Relaxed structures from a DFT study of gaseous ZrH2F2; name: difluorodihydridozirconium

They can include metastable forms and fragments. An ion may have rearranged or come apart. Learned potentials proposed many of the starting structures.

The neutral form of ZrH2F2 (2 F, 2 H and 1 Zr atoms, singlet), relaxed in ωB97X-D3(BJ):
5
pbc="F F F"
Zr 0.006 0.006 0.001
H 0.385 -1.717 -0.55
H -1.815 0.191 0.258
F 0.547 1.204 -1.358
F 0.876 0.315 1.649

The cation of ZrH2F2 (2 F, 2 H and 1 Zr atoms, charge +1, doublet), relaxed in ωB97X-D3(BJ):
5
pbc="F F F"
Zr 0.249 0.016 -0.635
H -1.483 0.006 0.685
H -0.892 -0.024 1.195
F 1.034 -1.674 -0.674
F 1.092 1.677 -0.571

The anion of ZrH2F2 (2 F, 2 H and 1 Zr atoms, charge -1, doublet), relaxed in ωB97X-D3(BJ):
5
pbc="F F F"
Zr 0.043 0.043 0.008
H 0.545 -1.722 -0.582
H -1.813 0.429 0.36
F 0.392 1.135 -1.608
F 0.834 0.115 1.823
